Relaxed structures from a DFT study of interstitial O in a stack of amorphous SiO2 between Ru(0001) electrodes with 1.1 more O per nm²

They can include metastable forms and reference structures, such as a clean host or a free molecule. Learned potentials proposed many of the starting structures, and made any amorphous part.

A periodic cell (O75Ru75Si36), relaxed in r2SCAN:
186
Lattice="9.7515 0 0 0.3751 9.7442 0 0.5397 -0.2174 29.5115" pbc="T T T"
Ru 9.446 0.492 0.036
Ru 7.556 2.503 0.019
Ru 3.08 3.811 0.003
Ru 5.702 4.441 0.024
Ru 1.24 5.747 0.024
Ru 3.776 6.331 -0.003
Ru 6.454 7.001 0.037
Ru 9.084 7.686 0.043
Ru 4.58 8.918 0.033
Ru 1.941 8.364 0.071
Ru 7.207 9.602 0.05
Ru 3.81 0.755 2.045
Ru 6.437 1.41 2.039
Ru 1.938 2.708 2.028
Ru 4.563 3.345 2.042
Ru 1.186 0.119 2.083
Ru 9.073 2.048 2.069
Ru 7.189 4.003 2.061
Ru 9.816 4.643 2.067
Ru 2.695 5.292 2.091
Ru 5.322 5.949 2.057
Ru 7.933 6.6 2.07
Ru 0.782 7.227 2.107
Ru 3.458 7.886 2.096
Ru 6.079 8.542 2.088
Ru 8.705 9.194 2.084
Ru 9.448 0.55 4.214
Ru 2.336 1.201 4.208
Ru 4.955 1.837 4.201
Ru 7.572 2.485 4.218
Ru 0.452 3.138 4.221
Ru 3.077 3.779 4.212
Ru 5.701 4.434 4.215
Ru 8.331 5.084 4.212
Ru 1.199 5.724 4.215
Ru 3.835 6.382 4.216
Ru 6.45 7.027 4.231
Ru 9.079 7.683 4.233
Ru 1.948 8.332 4.212
Ru 4.579 8.992 4.212
Ru 7.198 9.641 4.222
Ru 1.202 0.104 6.349
Ru 7.958 6.58 6.35
Ru 0.844 7.25 6.348
Ru 8.709 9.208 6.348
Ru 3.825 0.755 6.356
Ru 6.446 1.407 6.385
Ru 9.078 2.056 6.358
Ru 1.946 2.704 6.359
Ru 4.577 3.349 6.37
Ru 7.199 4.004 6.361
Ru 9.82 4.651 6.365
Ru 2.7 5.303 6.372
Ru 5.314 5.945 6.361
Ru 3.448 7.905 6.357
Ru 6.064 8.553 6.356
Ru 9.47 0.572 8.403
Ru 2.328 1.2 8.418
Ru 4.944 1.854 8.415
Ru 7.568 2.467 8.413
Ru 0.477 3.128 8.414
Ru 3.066 3.789 8.415
Ru 5.672 4.407 8.416
Ru 8.308 5.06 8.448
Ru 1.247 5.737 8.415
Ru 3.812 6.393 8.415
Ru 6.48 7.082 8.406
Ru 9.06 7.722 8.388
Ru 1.964 8.346 8.415
Ru 4.534 8.983 8.416
Ru 7.217 9.647 8.422
O 7.781 7.851 10.051
O 8.058 5.223 10.419
Si 8.026 6.65 11.157
O 9.452 6.905 11.912
O 6.77 6.757 12.172
O 5.495 9.046 12.615
O 2.687 0.694 12.804
O 4.233 6.668 12.991
Si 5.647 7.467 13.061
O 1.777 5.741 13.163
Si 0.691 6.966 13.171
O 1.535 8.34 13.214
Si 4.18 0.341 13.434
O 4.914 1.71 13.903
Si 3.257 5.706 13.862
O 3.992 4.259 13.961
Si 2.352 9.482 13.969
O 7.985 4.783 14.458
O 9.521 7.033 14.509
O 10.029 2.784 14.646
O 6.154 7.411 14.582
O 3.843 9.146 14.614
Si 4.26 2.907 14.818
O 1.102 0.438 15.133
O 2.831 2.381 15.305
Si 8.89 3.7 15.285
Si 8.694 5.999 15.395
O 2.947 6.245 15.368
Si 1.326 1.976 15.605
O 5.171 3.154 16.128
O 9.65 4.9 16.139
O 7.826 2.77 16.16
Si 6.246 7.34 16.174
O 7.705 6.691 16.447
O 5.085 6.42 16.842
Si 3.457 6.592 16.849
O 6.2 8.83 16.771
O 8.502 1.703 16.902
O 1.13 2.369 17.177
O 3.15 8.133 17.264
Si 5.467 2.796 17.684
O 6.175 1.366 17.964
Si 9.506 2.404 18.046
O 2.708 5.709 18.003
Si 6.206 9.564 18.205
O 4.032 2.8 18.438
O 6.367 3.91 18.418
O 8.99 3.863 18.497
Si 3.447 8.656 18.772
O 4.741 9.582 18.872
Si 7.647 4.418 19.237
O 7.157 8.714 19.196
O 2.2 9.539 19.209
O 7.492 6.024 19.279
O 9.644 1.481 19.351
Si 2.821 5.988 19.622
O 3.717 7.348 19.717
Si 3.609 3.071 19.962
Si 1.239 0.985 20.11
Si 7.59 7.432 20.07
O 2.236 2.257 20.257
O 3.434 4.651 20.253
O 9.134 7.658 20.427
O 1.524 6.32 20.512
O 7.763 3.818 20.742
O 4.804 2.654 20.988
Si 10.058 6.811 21.439
O 0.85 0.321 21.504
O 6.761 7.278 21.464
O 9.365 5.475 22.042
Si 8.494 4.115 22.147
O 3.594 0.995 22.476
Si 4.653 2.222 22.527
O 9.408 2.87 22.678
O 10.295 7.819 22.689
Si 1.286 9.253 22.886
Si 6.703 7.864 22.97
O 7.76 9.123 23.063
O 5.981 1.602 23.193
O 7.328 4.307 23.243
O 5.231 8.474 23.217
O 4.123 3.46 23.436
O 2.711 8.694 23.38
Si 4.061 9.515 23.529
Si 6.947 0.616 24.031
O 0.53 0.664 23.975
Si 9.51 2.089 24.114
O 6.962 6.726 24.096
O 8.053 1.613 24.624
Si 7.066 5.176 24.574
Si 4.2 4.111 24.918
O 3.824 0.524 24.956
O 3.254 5.395 25.086
O 10.111 3.109 25.226
O 5.707 4.596 25.242
O 6.674 9.542 25.257
O 8.241 4.965 25.654
O 3.654 2.984 25.985
Si 9.627 4.333 26.221
O 0.933 5.57 26.198
Si 3.835 1.424 26.285
O 2.711 7.665 26.306
Si 2.475 6.039 26.361
Si 6.347 9.524 26.825
O 5.288 1.284 27.075
O 2.734 0.605 27.193
O 5.05 8.549 27.222
Si 3.338 8.656 27.464
O 7.69 9.178 27.578
O 9.453 3.75 27.731
O 3.044 5.456 27.781
Ru 2.813 0.974 29.497
Ru 5.461 1.644 29.477
Ru 0.932 2.942 29.495
Ru 8.864 4.841 29.492

A periodic cell (O75Ru75Si36, net moment 1.1 μB), relaxed in r2SCAN:
186
Lattice="9.7515 0 0 0.3751 9.7442 0 0.5397 -0.2174 29.5115" pbc="T T T"
Ru 9.444 0.491 0.017
Ru 5.701 4.444 0.004
Ru 1.238 5.75 0.011
Ru 6.452 7.006 0.019
Ru 9.082 7.69 0.027
Ru 4.576 8.92 0.017
Ru 7.202 9.604 0.037
Ru 1.942 8.371 0.057
Ru 3.809 0.76 2.026
Ru 6.434 1.414 2.019
Ru 1.938 2.711 2.008
Ru 4.561 3.347 2.021
Ru 7.186 4.005 2.043
Ru 5.322 5.951 2.039
Ru 1.184 0.121 2.065
Ru 9.071 2.051 2.05
Ru 9.813 4.645 2.051
Ru 2.693 5.293 2.073
Ru 7.932 6.603 2.056
Ru 0.78 7.23 2.091
Ru 3.454 7.889 2.079
Ru 6.078 8.545 2.072
Ru 8.703 9.198 2.067
Ru 9.446 0.552 4.197
Ru 2.335 1.203 4.191
Ru 4.953 1.84 4.184
Ru 7.569 2.485 4.2
Ru 0.451 3.138 4.201
Ru 3.076 3.78 4.194
Ru 5.697 4.434 4.199
Ru 8.329 5.085 4.195
Ru 1.197 5.727 4.198
Ru 3.834 6.384 4.201
Ru 6.447 7.029 4.215
Ru 9.077 7.685 4.218
Ru 1.946 8.334 4.198
Ru 4.577 8.995 4.195
Ru 7.195 9.642 4.207
Ru 1.2 0.104 6.336
Ru 3.824 0.756 6.347
Ru 9.076 2.057 6.344
Ru 1.943 2.705 6.345
Ru 7.198 4.002 6.344
Ru 9.823 4.65 6.345
Ru 5.31 5.945 6.345
Ru 7.958 6.581 6.334
Ru 0.841 7.25 6.334
Ru 3.445 7.905 6.346
Ru 6.06 8.554 6.346
Ru 8.707 9.208 6.337
Ru 6.443 1.406 6.37
Ru 4.573 3.349 6.361
Ru 2.698 5.302 6.359
Ru 9.467 0.572 8.388
Ru 2.323 1.2 8.404
Ru 4.942 1.852 8.4
Ru 7.566 2.464 8.398
Ru 0.472 3.133 8.398
Ru 3.058 3.788 8.4
Ru 5.68 4.408 8.406
Ru 8.297 5.06 8.421
Ru 1.24 5.739 8.402
Ru 3.806 6.39 8.399
Ru 6.478 7.085 8.387
Ru 9.053 7.72 8.379
Ru 1.958 8.346 8.401
Ru 4.532 8.988 8.404
Ru 7.217 9.639 8.414
O 7.763 7.847 10.014
O 7.867 5.235 10.333
Si 7.95 6.637 11.156
O 9.407 6.775 11.837
O 6.704 6.787 12.144
O 5.378 9.031 12.528
O 2.615 0.704 12.628
O 4.223 6.588 13
O 1.418 8.348 13.003
O 1.749 5.749 13.136
Si 0.636 6.94 13.126
Si 5.573 7.482 13.065
Si 4.066 0.337 13.353
Si 2.204 9.514 13.774
O 4.81 1.681 13.862
Si 3.202 5.675 13.891
O 3.847 4.191 14.003
O 9.465 7.042 14.44
O 3.661 9.136 14.473
O 10.129 3.017 14.647
O 7.989 4.777 14.622
O 6.115 7.54 14.559
O 0.906 0.511 14.848
Si 4.176 2.841 14.856
O 2.807 2.227 15.407
Si 8.692 6.048 15.448
O 2.913 6.279 15.363
Si 8.954 3.747 15.499
Si 1.23 1.956 15.55
O 5.163 3.125 16.101
Si 6.237 7.459 16.16
O 9.676 5.052 16.268
O 8.228 2.671 16.427
O 7.699 6.84 16.424
O 6.175 8.95 16.749
O 5.075 6.518 16.795
Si 3.445 6.665 16.833
O 0.869 2.117 17.104
O 3.126 8.202 17.236
O 8.468 0.622 17.655
Si 5.393 2.865 17.693
Si 9.126 2.158 17.866
O 6.123 1.469 18.031
O 2.723 5.766 17.988
Si 5.837 -0.101 18.208
O 3.935 2.873 18.408
O 6.23 4.023 18.43
O 8.837 3.697 18.536
Si 3.413 8.749 18.742
O 4.346 -0.093 18.84
O 1.799 -0.105 19.163
Si 7.588 4.4 19.221
O 7.052 8.704 19.223
O 7.526 6.026 19.26
O 9.576 1.588 19.422
Si 2.802 6.057 19.602
O 3.662 7.438 19.707
Si 3.547 3.14 19.943
Si 7.556 7.428 20.047
Si 1.177 1.074 20.062
O 2.212 2.316 20.302
O 3.415 4.725 20.256
O 1.483 6.361 20.48
O 9.08 7.716 20.452
O 7.625 3.894 20.787
O 4.765 2.706 20.961
Si 10.028 6.85 21.414
O 0.896 0.345 21.48
O 6.735 7.243 21.466
O 9.341 5.514 22.042
Si 8.462 4.157 22.121
O 3.589 1.025 22.495
Si 4.647 2.25 22.482
O 9.392 2.909 22.65
O 10.301 7.844 22.678
Si 1.291 9.282 22.843
Si 6.692 7.862 22.945
O 7.748 9.123 23.049
O 5.975 1.621 23.158
O 5.231 8.492 23.233
O 7.359 4.316 23.305
O 4.14 3.472 23.443
O 2.701 8.72 23.41
Si 4.055 9.53 23.515
Si 6.946 0.636 23.98
O 0.528 0.695 23.951
Si 9.497 2.112 24.061
O 6.951 6.758 24.12
O 8.047 1.626 24.595
Si 7.066 5.211 24.593
Si 4.215 4.123 24.908
O 3.829 0.514 24.977
O 3.239 5.389 25.096
O 6.31 -0.155 25.248
O 10.075 3.128 25.216
O 5.703 4.635 25.275
O 8.218 5.013 25.722
O 3.672 3.001 26.003
Si 9.601 4.332 26.214
Si 3.842 1.439 26.272
O 0.93 5.554 26.267
O 2.703 7.656 26.329
Si 2.472 6.027 26.363
Si 6.352 9.537 26.796
O 5.284 1.286 27.109
O 2.745 0.619 27.209
O 5.058 8.556 27.231
Si 3.349 8.669 27.442
O 7.678 9.169 27.583
O 9.432 3.726 27.742
O 3.062 5.453 27.796
Ru 2.811 0.972 29.48
Ru 5.455 1.641 29.452
Ru 8.1 2.295 29.507
Ru 0.925 2.948 29.474
Ru 3.613 3.605 29.491
Ru 8.862 4.841 29.477
Ru 4.309 6.122 29.496

A periodic cell (O75Ru75Si36), relaxed in r2SCAN:
186
Lattice="9.7515 0 0 0.3751 9.7442 0 0.5397 -0.2174 29.5115" pbc="T T T"
Ru 9.441 0.486 0.044
Ru 7.551 2.496 0.03
Ru 3.076 3.806 0.014
Ru 5.699 4.436 0.032
Ru 1.238 5.743 0.031
Ru 3.773 6.327 0.004
Ru 6.452 6.993 0.044
Ru 4.576 8.914 0.037
Ru 9.078 7.68 0.05
Ru 1.938 8.359 0.076
Ru 7.201 9.599 0.054
Ru 6.432 1.403 2.047
Ru 1.935 2.701 2.038
Ru 1.182 0.112 2.09
Ru 3.806 0.749 2.053
Ru 9.07 2.041 2.078
Ru 4.559 3.339 2.052
Ru 7.185 3.996 2.07
Ru 9.814 4.637 2.076
Ru 2.691 5.287 2.099
Ru 5.318 5.943 2.066
Ru 7.929 6.594 2.078
Ru 0.779 7.221 2.114
Ru 3.454 7.88 2.103
Ru 6.075 8.536 2.094
Ru 8.7 9.187 2.091
Ru 9.443 0.542 4.223
Ru 2.331 1.193 4.216
Ru 4.95 1.83 4.21
Ru 7.567 2.478 4.226
Ru 0.448 3.13 4.229
Ru 3.072 3.773 4.221
Ru 5.697 4.427 4.224
Ru 8.327 5.077 4.221
Ru 1.195 5.718 4.225
Ru 3.832 6.375 4.225
Ru 6.446 7.02 4.239
Ru 9.075 7.675 4.242
Ru 1.944 8.324 4.221
Ru 4.575 8.985 4.22
Ru 7.194 9.632 4.23
Ru 1.197 0.096 6.359
Ru 3.821 0.746 6.365
Ru 6.442 1.398 6.393
Ru 9.074 2.047 6.366
Ru 1.942 2.695 6.367
Ru 4.572 3.342 6.378
Ru 7.193 3.996 6.367
Ru 9.816 4.643 6.373
Ru 2.696 5.295 6.381
Ru 5.311 5.939 6.37
Ru 7.953 6.573 6.361
Ru 0.837 7.244 6.359
Ru 3.443 7.897 6.366
Ru 6.06 8.542 6.366
Ru 8.705 9.197 6.361
Ru 9.464 0.562 8.413
Ru 2.323 1.191 8.427
Ru 4.94 1.845 8.423
Ru 7.561 2.457 8.42
Ru 0.477 3.117 8.422
Ru 3.06 3.781 8.423
Ru 5.668 4.399 8.425
Ru 1.244 5.727 8.424
Ru 3.808 6.384 8.424
Ru 6.48 7.07 8.423
Ru 9.051 7.709 8.407
Ru 1.96 8.338 8.425
Ru 4.532 8.975 8.425
Ru 7.208 9.645 8.428
Ru 8.306 5.045 8.451
O 7.78 7.778 10.085
O 8.097 5.153 10.426
Si 8.048 6.573 11.18
O 9.468 6.843 11.938
O 6.805 6.644 12.218
O 5.502 8.92 12.583
O 2.738 0.617 12.767
O 4.274 6.511 13.017
O 1.802 5.65 13.133
Si 5.661 7.357 13.078
Si 0.717 6.878 13.19
O 1.548 8.26 13.23
Si 4.222 0.242 13.405
O 4.992 1.594 13.869
Si 3.264 5.562 13.865
Si 2.382 9.42 13.931
O 3.986 4.107 14.022
O 8.244 4.614 14.178
O 0.842 2.942 14.351
O 9.567 6.91 14.552
O 6.136 7.38 14.611
O 3.861 9.065 14.587
Si 4.411 2.773 14.857
Si 9.225 3.549 14.946
O 1.138 0.459 15.045
Si 8.714 5.786 15.307
O 2.91 6.116 15.353
Si 1.507 1.969 15.51
O 3.089 2.159 15.534
O 8.541 2.16 15.567
O 5.451 3.045 16.074
O 9.653 4.682 16.069
Si 6.253 7.175 16.191
O 7.632 6.337 16.345
O 5.024 6.335 16.84
Si 3.398 6.52 16.822
O 8.187 2.428 16.949
O 6.378 8.613 16.892
O 1.033 2.389 17.008
O 3.062 8.071 17.167
Si 5.633 2.723 17.667
O 6.228 1.249 17.977
Si 9.508 2.666 17.962
O 2.63 5.673 17.989
Si 6.188 9.475 18.241
O 4.172 2.838 18.373
O 6.532 3.818 18.422
O 9.153 4.107 18.634
Si 3.347 8.658 18.652
O 4.65 9.573 18.695
O 2.111 9.577 19.06
O 9.652 1.65 19.218
Si 7.7 4.498 19.275
O 7.333 6.073 19.277
O 7.007 8.747 19.422
Si 2.79 5.984 19.597
O 3.629 7.384 19.642
Si 3.684 3.092 19.886
Si 1.221 1.064 19.963
O 2.306 2.265 20.11
O 3.481 4.669 20.197
Si 7.524 7.417 20.154
O 9.102 7.588 20.372
O 1.518 6.28 20.532
O 7.766 3.92 20.789
O 4.843 2.682 20.957
O 0.85 0.417 21.381
Si 10.053 6.829 21.428
O 6.804 7.186 21.593
O 9.38 5.536 22.132
Si 8.494 4.185 22.197
O 3.643 1.034 22.453
Si 4.699 2.259 22.501
O 10.286 7.921 22.598
O 9.402 2.926 22.689
Si 1.304 9.339 22.763
Si 6.708 7.856 23.059
O 7.765 9.116 23.101
O 6.027 1.633 23.171
O 5.235 8.485 23.235
O 2.72 8.743 23.246
O 7.328 4.357 23.296
O 4.169 3.491 23.422
Si 4.067 9.543 23.495
O 0.571 0.722 23.887
Si 6.963 0.638 24.034
Si 9.528 2.12 24.102
O 6.939 6.754 24.227
O 8.089 1.608 24.631
Si 7.059 5.188 24.649
O 3.784 0.523 24.941
Si 4.201 4.115 24.918
O 3.259 5.404 25.083
O 10.126 3.12 25.234
O 6.278 -0.15 25.26
O 5.703 4.58 25.299
O 8.24 4.955 25.716
O 3.616 2.982 25.957
Si 9.643 4.33 26.243
O 0.94 5.573 26.211
Si 3.804 1.425 26.269
O 2.714 7.669 26.306
Si 2.483 6.043 26.364
Si 5.957 -0.189 26.829
O 5.253 1.306 27.074
O 2.715 0.605 27.191
O 5.047 8.564 27.226
Si 3.335 8.661 27.466
O 7.681 9.224 27.579
O 9.483 3.736 27.75
O 3.052 5.46 27.785
Ru 2.807 0.969 29.505
Ru 5.454 1.641 29.486
Ru 0.93 2.936 29.505
Ru 8.862 4.835 29.503

A periodic cell (O75Ru75Si36), relaxed in r2SCAN:
186
Lattice="9.7515 0 0 0.3751 9.7442 0 0.5397 -0.2174 29.5115" pbc="T T T"
Ru 9.432 0.491 0.047
Ru 2.257 1.192 0
Ru 7.543 2.502 0.033
Ru 0.381 3.16 0
Ru 3.067 3.813 0.018
Ru 5.69 4.441 0.036
Ru 8.313 5.06 -0.002
Ru 1.229 5.75 0.037
Ru 3.765 6.334 0.009
Ru 6.444 6.999 0.047
Ru 4.566 8.919 0.04
Ru 9.069 7.685 0.054
Ru 1.93 8.364 0.083
Ru 7.193 9.604 0.056
Ru 6.423 1.408 2.049
Ru 1.928 2.707 2.043
Ru 1.174 0.118 2.095
Ru 3.798 0.753 2.056
Ru 9.062 2.045 2.08
Ru 4.552 3.345 2.056
Ru 7.177 4.002 2.074
Ru 9.806 4.643 2.08
Ru 2.685 5.292 2.103
Ru 5.311 5.948 2.068
Ru 7.921 6.601 2.082
Ru 0.771 7.226 2.118
Ru 3.449 7.886 2.107
Ru 6.067 8.541 2.096
Ru 8.693 9.193 2.094
Ru 9.436 0.547 4.224
Ru 2.325 1.198 4.219
Ru 4.944 1.835 4.212
Ru 7.561 2.482 4.227
Ru 0.443 3.135 4.231
Ru 3.066 3.777 4.225
Ru 5.689 4.432 4.226
Ru 8.321 5.082 4.222
Ru 1.19 5.722 4.228
Ru 3.826 6.38 4.228
Ru 6.439 7.025 4.241
Ru 9.069 7.68 4.243
Ru 1.938 8.329 4.223
Ru 4.57 8.989 4.223
Ru 7.186 9.636 4.23
Ru 1.193 0.1 6.359
Ru 3.816 0.75 6.367
Ru 6.436 1.401 6.394
Ru 9.069 2.052 6.367
Ru 1.937 2.699 6.371
Ru 4.568 3.347 6.38
Ru 7.185 3.999 6.364
Ru 9.813 4.647 6.373
Ru 2.692 5.299 6.386
Ru 5.308 5.945 6.376
Ru 7.946 6.578 6.359
Ru 0.835 7.249 6.357
Ru 3.439 7.902 6.369
Ru 6.056 8.544 6.37
Ru 8.7 9.205 6.356
Ru 9.459 0.566 8.413
Ru 2.32 1.192 8.429
Ru 4.937 1.849 8.425
Ru 7.553 2.461 8.42
Ru 0.476 3.121 8.424
Ru 3.056 3.784 8.426
Ru 5.665 4.403 8.426
Ru 8.305 5.044 8.438
Ru 1.243 5.732 8.426
Ru 3.805 6.389 8.427
Ru 6.482 7.069 8.434
Ru 9.047 7.717 8.391
Ru 1.959 8.344 8.425
Ru 4.531 8.979 8.427
Ru 7.205 9.653 8.425
O 7.834 7.759 10.095
O 8.144 5.124 10.419
Si 8.253 6.557 11.139
O 9.802 6.786 11.641
O 7.215 6.665 12.376
O 3.046 0.558 12.727
O 5.886 8.902 12.807
O 2.163 5.627 12.877
Si 1.054 6.825 12.895
O 4.587 6.54 12.977
O 1.827 8.24 13.025
Si 6.001 7.307 13.195
Si 4.472 0.195 13.491
Si 3.535 5.585 13.764
Si 2.596 9.378 13.84
O 5.147 1.578 13.989
O 4.251 4.139 13.954
O 9.898 6.771 14.22
O 0.381 2.736 14.612
O 4.023 9.014 14.607
O 8.154 4.711 14.721
O 6.355 7.106 14.749
Si 4.466 2.799 14.845
O 1.287 0.388 14.926
O 3.038 6.129 15.227
O 2.996 2.335 15.304
Si 9.134 5.939 15.322
Si 1.472 1.9 15.5
Si 9.109 3.622 15.493
O 5.411 3.038 16.137
O 10.031 4.851 16.143
O 8.565 7.142 16.288
Si 6.213 7.158 16.333
O 8.487 2.656 16.657
Si 3.355 6.513 16.759
O 6.203 8.7 16.782
O 4.969 6.321 16.928
O 7.514 6.369 16.992
O 1.162 2.205 17.082
O 3.013 8.067 17.107
Si 5.638 2.7 17.71
Si 9.554 2.596 17.929
O 2.552 5.663 17.897
O 6.28 1.227 17.974
Si 6.122 9.471 18.195
O 4.181 2.81 18.405
O 6.612 3.753 18.417
Si 3.314 8.631 18.605
O 4.207 -0.135 18.655
O 9.233 4.024 18.672
O 9.565 1.522 19.146
O 2.053 9.476 19.085
Si 7.77 4.369 19.336
O 6.888 8.592 19.303
O 7.365 5.912 19.515
Si 2.715 5.974 19.506
O 3.632 7.329 19.548
Si 1.144 0.988 19.935
Si 3.594 3.062 19.881
O 2.228 2.2 20.05
O 3.322 4.635 20.142
Si 7.46 7.372 20.178
O 1.448 6.363 20.414
O 9.019 7.675 20.391
O 7.829 3.69 20.81
O 4.749 2.711 20.975
O 0.785 0.409 21.387
Si 10.004 6.853 21.368
O 6.717 7.246 21.613
O 9.349 5.518 22.013
Si 8.519 4.141 22.191
O 3.612 1.031 22.47
Si 4.653 2.269 22.516
O 10.272 7.886 22.585
O 9.473 2.955 22.76
Si 1.266 9.318 22.764
Si 6.677 7.879 23.091
O 7.738 9.137 23.122
O 5.999 1.657 23.163
O 7.335 4.372 23.261
O 5.204 8.496 23.314
O 2.69 8.743 23.25
O 4.129 3.494 23.446
Si 4.028 9.552 23.525
O 0.528 0.683 23.906
Si 6.936 0.67 24.039
Si 9.535 2.103 24.143
O 6.946 6.757 24.234
O 8.064 1.644 24.628
Si 7.07 5.183 24.628
Si 4.201 4.128 24.935
O 3.737 0.556 24.961
O 3.279 5.431 25.101
O 6.25 -0.102 25.271
O 10.148 3.065 25.301
O 5.718 4.57 25.282
O 8.26 4.928 25.682
O 3.611 3.011 25.99
O 0.947 5.555 26.21
Si 3.781 1.449 26.294
Si 9.65 4.314 26.253
O 2.691 7.683 26.316
Si 2.48 6.054 26.374
Si 5.936 -0.169 26.839
O 5.23 1.322 27.099
O 2.694 0.623 27.214
O 5.027 8.58 27.226
Si 3.316 8.673 27.476
O 7.663 9.231 27.579
O 9.465 3.747 27.768
O 3.047 5.473 27.796
Ru 5.444 1.646 29.49

A periodic cell (O75Ru75Si36, net moment 1.1 μB), relaxed in r2SCAN:
186
Lattice="9.7515 0 0 0.3751 9.7442 0 0.5397 -0.2174 29.5115" pbc="T T T"
Ru 9.455 0.477 0.048
Ru 2.281 1.176 -0.002
Ru 7.571 2.496 0.028
Ru 3.087 3.808 0.014
Ru 5.713 4.431 0.035
Ru 1.25 5.738 0.04
Ru 3.783 6.325 0.013
Ru 6.467 6.99 0.05
Ru 4.588 8.907 0.044
Ru 9.094 7.673 0.057
Ru 1.955 8.354 0.087
Ru 7.213 9.593 0.062
Ru 6.446 1.399 2.049
Ru 1.951 2.697 2.041
Ru 1.197 0.107 2.096
Ru 3.822 0.745 2.057
Ru 9.085 2.036 2.08
Ru 4.574 3.334 2.053
Ru 7.2 3.992 2.074
Ru 9.827 4.632 2.08
Ru 2.707 5.281 2.105
Ru 5.335 5.937 2.07
Ru 7.945 6.589 2.085
Ru 0.794 7.216 2.122
Ru 3.47 7.875 2.11
Ru 6.092 8.531 2.1
Ru 8.716 9.183 2.098
Ru 9.46 0.538 4.228
Ru 2.35 1.188 4.221
Ru 4.968 1.825 4.214
Ru 7.584 2.472 4.231
Ru 0.465 3.125 4.234
Ru 3.09 3.767 4.226
Ru 5.713 4.422 4.23
Ru 8.344 5.071 4.226
Ru 1.212 5.712 4.23
Ru 3.849 6.37 4.231
Ru 6.463 7.015 4.246
Ru 9.092 7.67 4.249
Ru 1.961 8.32 4.228
Ru 4.593 8.98 4.227
Ru 7.21 9.628 4.237
Ru 1.216 0.09 6.367
Ru 3.841 0.742 6.377
Ru 6.46 1.393 6.403
Ru 9.092 2.043 6.375
Ru 1.96 2.691 6.375
Ru 4.591 3.335 6.388
Ru 7.212 3.99 6.376
Ru 9.836 4.638 6.38
Ru 2.716 5.289 6.391
Ru 5.329 5.933 6.378
Ru 7.971 6.567 6.369
Ru 0.86 7.238 6.363
Ru 3.462 7.892 6.377
Ru 6.079 8.538 6.378
Ru 8.724 9.196 6.367
Ru 9.485 0.557 8.42
Ru 2.343 1.186 8.433
Ru 4.959 1.841 8.431
Ru 7.582 2.455 8.431
Ru 0.494 3.115 8.43
Ru 3.082 3.774 8.43
Ru 5.688 4.395 8.434
Ru 1.261 5.722 8.433
Ru 3.83 6.378 8.431
Ru 6.504 7.069 8.433
Ru 9.073 7.71 8.405
Ru 1.977 8.335 8.431
Ru 4.552 8.971 8.436
Ru 7.234 9.631 8.443
Ru 8.326 5.049 8.456
O 7.817 7.804 10.056
O 8.117 5.209 10.389
Si 8.091 6.618 11.209
O 9.536 6.862 11.895
O 6.816 6.682 12.173
O 5.469 8.906 12.595
O 2.637 0.495 12.876
O 4.289 6.515 12.979
O 1.834 5.608 13.094
Si 5.673 7.352 13.101
Si 0.694 6.777 13.257
Si 4.165 0.193 13.451
O 1.485 8.167 13.48
O 4.909 1.575 13.827
Si 3.293 5.552 13.841
O 4.047 4.12 13.95
Si 2.364 9.333 14.131
O 7.832 2.04 14.268
O 9.41 6.62 14.466
O 0.425 2.645 14.627
O 7.778 4.438 14.613
O 6.189 7.311 14.608
O 3.904 8.998 14.665
Si 4.371 2.774 14.81
Si 8.704 3.153 15.232
O 1.224 0.347 15.322
O 2.948 6.105 15.328
O 2.983 2.265 15.409
Si 8.635 5.578 15.438
Si 1.439 1.94 15.656
O 5.391 2.996 16.053
O 9.604 4.515 16.108
Si 6.304 7.167 16.205
O 7.706 6.423 16.468
O 8.433 2.392 16.726
O 5.055 6.328 16.835
Si 3.434 6.507 16.802
O 6.332 8.642 16.844
O 1.204 2.368 17.207
O 3.072 8.05 17.156
Si 5.625 2.708 17.636
Si 9.513 2.685 17.906
O 6.263 1.253 17.953
O 2.663 5.657 17.966
Si 6.173 9.488 18.199
O 6.551 3.81 18.343
O 4.181 2.825 18.375
Si 3.339 8.664 18.63
O 9.155 4.1 18.669
O 4.635 9.597 18.67
O 2.09 9.563 19.044
O 9.582 1.646 19.196
Si 7.691 4.469 19.248
O 7.294 6.038 19.306
O 6.963 8.726 19.386
Si 2.789 5.983 19.566
O 3.619 7.39 19.634
Si 1.168 1.071 19.9
Si 3.647 3.085 19.863
O 2.279 2.252 20.101
Si 7.49 7.408 20.121
O 3.454 4.662 20.195
O 9.067 7.6 20.347
O 1.498 6.283 20.488
O 7.708 3.893 20.783
O 4.806 2.68 20.956
O 0.837 0.428 21.351
Si 10.034 6.831 21.374
O 6.78 7.206 21.583
O 9.354 5.541 22.09
Si 8.475 4.187 22.155
O 3.61 1.06 22.504
Si 4.679 2.272 22.491
O 10.284 7.915 22.558
O 9.4 2.945 22.681
Si 1.292 9.341 22.714
Si 6.7 7.864 23.041
O 7.758 9.124 23.106
O 6.002 1.642 23.18
O 7.336 4.358 23.297
O 5.232 8.502 23.265
O 2.7 8.749 23.255
O 4.172 3.507 23.432
Si 4.047 9.544 23.503
O 0.551 0.716 23.861
Si 6.957 0.652 24.019
Si 9.521 2.118 24.071
O 6.94 6.767 24.224
O 8.08 1.623 24.622
Si 7.07 5.2 24.633
Si 4.223 4.119 24.919
O 3.771 0.488 24.984
O 3.267 5.398 25.114
O 10.119 3.103 25.238
O 6.288 -0.124 25.273
O 5.717 4.597 25.311
O 8.244 4.966 25.725
O 3.645 2.985 25.977
Si 9.632 4.307 26.237
Si 3.814 1.426 26.277
O 0.95 5.538 26.27
O 2.709 7.651 26.35
Si 2.488 6.021 26.387
Si 5.967 -0.187 26.827
O 5.256 1.298 27.116
O 2.731 0.611 27.231
O 5.06 8.559 27.252
Si 3.35 8.663 27.471
O 7.678 9.204 27.6
O 9.461 3.711 27.762
O 3.073 5.442 27.816
Ru 5.464 1.632 29.485
Ru 0.938 2.932 29.507
Ru 8.876 4.828 29.505
